Relaxed point defects in Ga2TeSe (P-6m2)

Each is one defect in a periodic cell, named by the atoms that it adds and removes. Nearby atoms may have rearranged, and its site needn't be the most stable one. Unless it was free, the lattice is the bulk crystal's, which may come from another functional.

Te in place of one Se atom (Ga28Se13Te15, charge -2), relaxed in r2SCAN+rVV10:
56
Lattice="7.8383 6.7882 0 -1.9596 10.1823 0 0 0 16.5241" pbc="T T T"
Ga 0.032 2.156 1.244
Ga 2.008 5.56 1.237
Ga 0.03 8.932 1.243
Ga 3.949 8.958 1.223
Ga 1.998 12.337 1.23
Ga 5.891 12.358 1.232
Ga 5.904 5.541 1.259
Te 0.04 4.442 2.543
Te 3.954 4.403 2.591
Te 2.013 7.821 2.575
Te 5.911 7.818 2.571
Te 0.049 11.202 2.565
Te 3.965 11.207 2.582
Te 5.926 14.603 2.595
Te -0.048 2.369 5.778
Se 2 5.813 5.899
Se 5.791 5.77 5.921
Se 0 9.134 5.932
Se 3.861 9.202 5.932
Se 1.909 12.537 5.931
Se 5.727 12.632 5.896
Ga -0.05 4.824 6.932
Ga 3.88 4.641 6.998
Ga 5.764 8.027 7.022
Ga 1.956 8.057 7.011
Ga 0.023 11.394 7.034
Ga 3.879 11.475 7.02
Ga 5.828 14.899 6.986
Ga -0.041 4.547 9.375
Ga 3.873 4.555 9.433
Ga 1.923 7.947 9.446
Ga 5.849 14.734 9.421
Ga 5.832 7.948 9.451
Ga -0.024 11.328 9.463
Ga 3.9 11.353 9.452
Se -0.045 2.28 10.535
Se 1.903 5.69 10.533
Se 5.825 5.688 10.536
Se 5.847 12.488 10.548
Se -0.051 9.079 10.554
Se 3.872 9.094 10.556
Se 1.922 12.483 10.554
Te 0.039 4.443 13.998
Te 3.966 4.445 13.978
Te 1.988 7.83 13.985
Te 5.919 7.834 13.992
Te 0.038 11.226 13.995
Te 3.958 11.232 13.961
Te 5.911 14.631 13.988
Ga 0.027 2.183 15.337
Ga 1.999 5.575 15.332
Ga 5.902 5.58 15.347
Ga 0.021 8.969 15.338
Ga 3.938 8.981 15.315
Ga 1.995 12.368 15.321
Ga 5.893 12.37 15.324

Se in place of one Ga atom (Ga27Se15Te14, charge +1), loosely relaxed in r2SCAN+rVV10:
56
Lattice="7.8383 6.7882 0 -1.9596 10.1823 0 0 0 16.5241" pbc="T T T"
Se 6.814 9.599 0.588
Ga 5.943 5.536 1.143
Ga 2.073 5.682 1.151
Ga 3.702 8.995 1.307
Ga -0.049 9.153 1.332
Ga 1.929 12.48 1.34
Ga 5.847 12.561 1.306
Te 0.081 4.404 2.354
Te 5.92 7.908 2.362
Te -0.079 11.439 2.542
Te 3.985 4.624 2.627
Te 3.93 11.281 2.604
Te 1.812 7.838 2.682
Te 5.872 14.754 2.7
Se -0.023 2.27 5.947
Se 3.907 9.045 5.945
Se 5.866 12.446 5.944
Se 1.944 12.457 5.943
Se 1.927 5.645 5.955
Se 5.861 5.68 5.96
Se -0.015 9.059 5.957
Ga -0.018 4.518 7.05
Ga 3.912 4.525 7.037
Ga 1.953 7.916 7.034
Ga -0.008 11.326 7.029
Ga 3.909 11.317 7.027
Ga 5.875 14.711 7.035
Ga 5.877 7.935 7.053
Ga -0.012 4.526 9.489
Ga 3.911 4.53 9.481
Ga 1.96 7.918 9.477
Ga 5.88 7.93 9.491
Ga -0.006 11.321 9.471
Ga 3.915 11.315 9.473
Ga 5.87 14.706 9.477
Se -0.015 9.057 10.549
Se -0.01 2.267 10.586
Se 1.94 5.66 10.568
Se 5.864 5.664 10.566
Se 3.903 9.059 10.569
Se 1.945 12.447 10.559
Se 5.856 12.447 10.571
Te 3.947 4.464 13.912
Te 5.944 14.716 13.922
Te 0.019 4.603 13.998
Te 1.967 7.932 13.953
Te 5.78 7.875 13.959
Te 0.139 11.235 14.075
Te 3.965 11.311 14.091
Ga 0.036 2.213 14.939
Ga 5.904 5.577 15.239
Ga 2.063 5.679 15.258
Ga 0.004 8.952 15.426
Ga 3.847 9.045 15.401
Ga 2.02 12.505 15.439
Ga 5.872 12.528 15.394

Se in place of one Ga atom (Ga27Se15Te14, charge -1), relaxed in r2SCAN+rVV10:
56
Lattice="7.8383 6.7882 0 -1.9596 10.1823 0 0 0 16.5241" pbc="T T T"
Ga 1.945 5.64 1.219
Ga 5.866 5.66 1.204
Ga -0.006 9.047 1.245
Ga 3.922 9.039 1.219
Ga 1.955 12.424 1.219
Ga 5.874 12.427 1.216
Ga 0.008 2.255 1.259
Te 3.928 4.51 2.541
Te 1.979 7.901 2.548
Te 5.861 14.693 2.532
Te 0.004 4.528 2.569
Te 5.882 7.902 2.561
Te 0.023 11.303 2.591
Te 3.927 11.299 2.557
Se -0.142 8.572 5.657
Se -0.272 2.372 5.775
Se 5.811 12.419 5.948
Se 1.959 5.582 5.956
Se 5.823 5.699 5.955
Se 3.744 9.05 5.964
Se 2.097 12.586 6.118
Ga -0.056 4.45 6.939
Ga 5.834 8.026 6.932
Ga 1.775 7.896 6.966
Ga 5.834 14.67 6.973
Ga 3.918 4.676 7.122
Ga 3.971 11.271 7.065
Se 0.62 11.037 7.272
Ga 0.007 4.578 9.383
Ga 1.915 7.952 9.405
Ga 5.866 7.96 9.381
Ga 5.854 14.749 9.419
Ga 3.924 4.629 9.544
Ga 3.94 11.334 9.49
Ga 0.135 11.42 9.594
Se 0.01 2.306 10.481
Se -0.029 9.108 10.542
Se 3.883 9.057 10.538
Se 1.909 5.711 10.575
Se 5.897 5.743 10.576
Se 5.894 12.489 10.553
Se 2.047 12.55 10.658
Te 0.016 4.505 13.992
Te 3.928 4.521 13.99
Te 1.973 7.919 14
Te 5.903 7.925 13.987
Te 0.005 11.305 14
Te 3.932 11.306 13.981
Te 5.896 14.701 14
Ga 1.957 5.652 15.325
Ga 5.876 5.662 15.314
Ga -0.001 9.047 15.346
Ga 3.929 9.052 15.324
Ga 1.963 12.437 15.321
Ga 5.881 12.43 15.321
Ga 0.004 2.257 15.356

Se in place of one Ga atom (Ga27Se15Te14, charge -3), relaxed in r2SCAN+rVV10:
56
Lattice="7.8383 6.7882 0 -1.9596 10.1823 0 0 0 16.5241" pbc="T T T"
Ga 5.898 5.647 1.221
Ga 1.936 5.655 1.224
Ga 3.941 9.008 1.206
Ga 0.002 2.262 1.282
Ga -0.009 9.031 1.291
Ga 1.974 12.417 1.273
Ga 5.893 12.423 1.256
Te 3.922 4.54 2.529
Te 0.025 4.527 2.612
Te 2.002 7.903 2.574
Te 5.888 7.888 2.586
Te 0.015 11.306 2.615
Te 3.956 11.25 2.562
Te 5.863 14.675 2.6
Se 2.602 12.838 5.375
Se -0.03 8.734 5.575
Se -0.309 2.403 5.704
Se 2.002 5.541 5.969
Se 5.894 5.829 6.022
Se 3.66 9.104 6.079
Se 5.811 12.398 6.095
Ga 5.966 14.694 6.846
Ga 4.009 4.401 6.904
Ga -0.066 4.482 6.888
Ga 1.739 7.835 6.909
Ga 5.844 8.115 6.962
Ga 2.944 11.284 7.174
Se 0.482 11.531 7.587
Ga 0.053 4.448 9.335
Ga 5.947 14.772 9.318
Ga 3.953 4.429 9.38
Ga 1.886 7.914 9.367
Ga 5.895 7.964 9.398
Ga 3.872 11.4 9.439
Ga 0.131 11.342 9.843
Se 5.902 5.677 10.448
Se 5.905 12.458 10.437
Se 1.979 5.627 10.464
Se 3.867 9.05 10.472
Se -0.025 2.269 10.643
Se 0.007 8.996 10.685
Se 2.056 12.557 10.862
Te 0.009 4.507 13.991
Te 3.931 4.52 14.021
Te 1.967 7.91 13.991
Te 5.914 7.906 13.975
Te 3.947 11.304 14.01
Te 5.901 14.688 13.995
Te 0.012 11.294 14.055
Ga 1.945 5.655 15.337
Ga 5.893 5.655 15.332
Ga 3.938 9.022 15.316
Ga -0.008 2.262 15.373
Ga -0.001 9.019 15.38
Ga 1.976 12.437 15.37
Ga 5.894 12.435 15.357

Se in place of one Ga atom (Ga27Se15Te14, charge -2, atomic moments summing to 0.6 μB), relaxed in r2SCAN+rVV10:
56
Lattice="7.8383 6.7882 0 -1.9596 10.1823 0 0 0 16.5241" pbc="T T T"
Ga 1.943 5.659 1.207
Ga 5.901 5.665 1.214
Ga 3.94 9.028 1.206
Ga 0.008 2.261 1.267
Ga -0.002 9.047 1.256
Ga 1.975 12.428 1.26
Ga 5.905 12.434 1.251
Te 3.931 4.55 2.516
Te 0.036 4.527 2.592
Te 1.991 7.911 2.555
Te 5.888 7.903 2.576
Te 0.023 11.307 2.598
Te 3.957 11.271 2.555
Te 5.881 14.698 2.58
Se 2.579 12.86 5.426
Se -0.273 2.409 5.778
Se -0.044 8.884 5.834
Se 1.985 5.587 5.95
Se 5.897 5.854 6.01
Se 3.692 9.088 6.022
Se 5.875 12.488 6.011
Ga -0.072 4.519 6.904
Ga 4.017 4.48 6.903
Ga 1.826 7.822 6.985
Ga 5.84 8.125 6.975
Ga 5.872 14.707 6.955
Ga 3.125 11.261 7.123
Se 0.556 11.253 7.475
Ga 0.025 4.493 9.346
Ga 3.918 4.459 9.38
Ga 1.912 7.885 9.428
Ga 5.85 7.949 9.403
Ga 3.862 11.361 9.446
Ga 5.87 14.724 9.403
Ga 0.09 11.248 9.769
Se 1.962 5.613 10.512
Se 5.842 5.666 10.491
Se 3.858 9.057 10.52
Se 5.86 12.424 10.487
Se -0.013 2.25 10.551
Se -0.026 8.952 10.68
Se 1.992 12.513 10.755
Te 0.009 4.505 13.984
Te 3.938 4.513 14.011
Te 1.972 7.91 13.986
Te 5.916 7.909 13.979
Te 0.014 11.301 14.026
Te 3.945 11.308 14.01
Te 5.901 14.688 13.991
Ga 1.951 5.65 15.317
Ga 5.895 5.652 15.323
Ga 3.936 9.025 15.314
Ga 0.002 2.26 15.361
Ga 0.002 9.031 15.352
Ga 1.97 12.434 15.36
Ga 5.897 12.436 15.35

One interstitial Ga atom (Ga65Se32Te32, charge +2, atomic moments summing to 0.7 μB), relaxed in r2SCAN+rVV10:
129
Lattice="15.6767 0 0 7.8383 13.5764 0 0 0 16.5241" pbc="T T T"
Ga 11.652 2.322 1.135
Ga 15.673 2.305 1.147
Ga 7.839 8.929 1.144
Ga 21.522 12.423 1.141
Ga 7.843 2.25 1.188
Ga 4.016 2.315 1.152
Ga 5.881 5.648 1.191
Ga 13.725 5.649 1.183
Ga 9.812 5.653 1.192
Ga 17.642 5.652 1.186
Ga 11.762 9.045 1.184
Ga 15.69 9.044 1.203
Ga 19.601 9.046 1.188
Ga 9.843 12.423 1.151
Ga 13.726 12.436 1.18
Ga 17.644 12.44 1.184
Te 1.996 1.151 2.425
Te 13.664 1.155 2.409
Te 7.843 11.26 2.409
Te 5.889 1.118 2.524
Te 9.799 1.122 2.525
Te 3.923 4.529 2.532
Te 7.846 4.514 2.509
Te 11.769 4.525 2.531
Te 15.682 4.523 2.528
Te 5.877 7.905 2.527
Te 9.807 7.914 2.527
Te 13.723 7.912 2.511
Te 17.65 7.909 2.523
Te 11.769 11.304 2.521
Te 15.685 11.31 2.515
Te 19.603 11.308 2.524
Ga 15.658 -0.001 4.257
Se 5.872 5.659 5.949
Se 9.796 5.659 5.949
Se 3.914 2.26 5.96
Se 7.834 2.26 5.951
Se 11.756 2.26 5.96
Se 15.676 2.271 6.037
Se 13.711 5.665 5.952
Se 17.634 5.667 5.953
Se 11.758 9.046 5.951
Se 19.585 9.047 5.954
Se 7.835 9.058 5.957
Se 15.671 9.051 5.957
Se 9.809 12.441 6.034
Se 13.722 12.441 5.956
Se 17.624 12.442 5.957
Se 21.546 12.442 6.033
Ga 5.879 1.13 7.044
Ga 9.786 1.132 7.044
Ga 3.915 4.53 7.041
Ga 7.831 4.527 7.033
Ga 11.749 4.53 7.041
Ga 5.87 7.916 7.04
Ga 9.795 7.916 7.04
Ga 13.712 7.922 7.042
Ga 17.625 7.923 7.043
Ga 15.671 11.309 7.045
Ga 1.993 1.151 7.107
Ga 13.677 1.153 7.104
Ga 15.673 4.602 7.069
Ga 7.838 11.274 7.103
Ga 11.818 11.276 7.074
Ga 19.524 11.275 7.072
Ga 1.966 1.136 9.535
Ga 5.875 1.129 9.488
Ga 9.786 1.13 9.488
Ga 13.702 1.135 9.532
Ga 3.913 4.527 9.484
Ga 7.83 4.525 9.473
Ga 11.748 4.527 9.484
Ga 15.67 4.537 9.512
Ga 5.87 7.917 9.483
Ga 9.791 7.918 9.484
Ga 13.712 7.919 9.486
Ga 17.627 7.919 9.485
Ga 7.835 11.3 9.531
Ga 11.765 11.304 9.517
Ga 15.671 11.308 9.489
Ga 19.58 11.307 9.515
Se 3.929 2.27 10.585
Se 7.833 2.266 10.564
Se 11.741 2.269 10.582
Se 15.674 2.271 10.587
Se 5.876 5.656 10.561
Se 9.789 5.655 10.561
Se 13.706 5.658 10.575
Se 17.639 5.66 10.576
Se 7.833 9.035 10.584
Se 11.752 9.037 10.58
Se 15.672 9.047 10.572
Se 19.592 9.039 10.577
Se 9.803 12.438 10.589
Se 13.724 12.448 10.581
Se 17.625 12.447 10.58
Se 21.546 12.439 10.589
Te 9.79 1.116 13.945
Te 11.763 4.535 13.945
Te 15.687 4.535 13.94
Te 19.592 11.292 13.946
Te 1.966 1.129 13.957
Te 5.889 1.121 13.955
Te 13.722 1.13 13.958
Te 3.926 4.531 13.952
Te 7.846 4.518 13.983
Te 5.879 7.905 13.954
Te 9.809 7.904 13.951
Te 13.73 7.912 13.978
Te 17.639 7.912 13.974
Te 7.842 11.309 13.963
Te 11.774 11.296 13.955
Te 15.691 11.3 13.974
Ga 11.743 2.268 15.243
Ga 7.844 2.246 15.292
Ga 3.934 2.265 15.258
Ga 15.683 2.279 15.258
Ga 13.727 5.642 15.286
Ga 17.643 5.646 15.289
Ga 5.881 5.65 15.295
Ga 9.811 5.65 15.295
Ga 7.846 9.032 15.25
Ga 11.761 9.038 15.287
Ga 15.687 9.042 15.309
Ga 19.604 9.039 15.29
Ga 9.819 12.435 15.261
Ga 13.729 12.436 15.283
Ga 17.651 12.438 15.286
Ga 21.542 12.434 15.254
